Relaxed point defects in Nb3Zr5N8 (Im-3m)

Each is one defect in a periodic cell, named by the atoms that it adds and removes. Nearby atoms may have rearranged, and its site needn't be the most stable one. Unless it was free, the lattice is the bulk crystal's, which may come from another functional.

One N vacancy (N31Nb12Zr20), relaxed in r2SCAN:
63
Lattice="0 0 -9.0392 0 9.0392 0 9.0392 0 0" pbc="T T T"
Nb 0 0 -6.913
N 2.254 0 -6.785
Zr 4.52 0 -6.78
N 6.785 0 -6.785
N 0 2.254 -6.785
Zr 2.265 2.265 -6.774
N 4.52 2.257 -6.782
Zr 6.774 2.265 -6.774
Zr 0 4.52 -6.78
N 2.257 4.52 -6.782
Nb 4.52 4.52 -6.753
N 6.782 4.52 -6.782
N 0 6.785 -6.785
Zr 2.265 6.774 -6.774
N 4.52 6.782 -6.782
Zr 6.774 6.774 -6.774
N 0 0 -4.52
Zr 2.26 0 -4.52
N 4.52 0 -4.52
Zr 6.78 0 -4.52
Zr 0 2.26 -4.52
N 2.257 2.257 -4.52
Nb 4.52 2.286 -4.52
N 6.782 2.257 -4.52
N 0 4.52 -4.52
Nb 2.286 4.52 -4.52
N 4.52 4.52 -4.52
Nb 6.753 4.52 -4.52
Zr 0 6.78 -4.52
N 2.257 6.782 -4.52
Nb 4.52 6.753 -4.52
N 6.782 6.782 -4.52
N 2.254 0 -2.254
Zr 4.52 0 -2.26
N 6.785 0 -2.254
N 0 2.254 -2.254
Zr 2.265 2.265 -2.265
N 4.52 2.257 -2.257
Zr 6.774 2.265 -2.265
Zr 0 4.52 -2.26
N 2.257 4.52 -2.257
Nb 4.52 4.52 -2.286
N 6.782 4.52 -2.257
N 0 6.785 -2.254
Zr 2.265 6.774 -2.265
N 4.52 6.782 -2.257
Zr 6.774 6.774 -2.265
Nb 0 0 -2.126
Nb 2.126 0 0
N 4.52 0 0
Nb 6.913 0 0
Nb 0 2.126 0
N 2.254 2.254 0
Zr 4.52 2.26 0
N 6.785 2.254 0
N 0 4.52 0
Zr 2.26 4.52 0
N 4.52 4.52 0
Zr 6.78 4.52 0
N 2.254 6.785 0
Zr 4.52 6.78 0
N 6.785 6.785 0
Nb 0 6.913 0
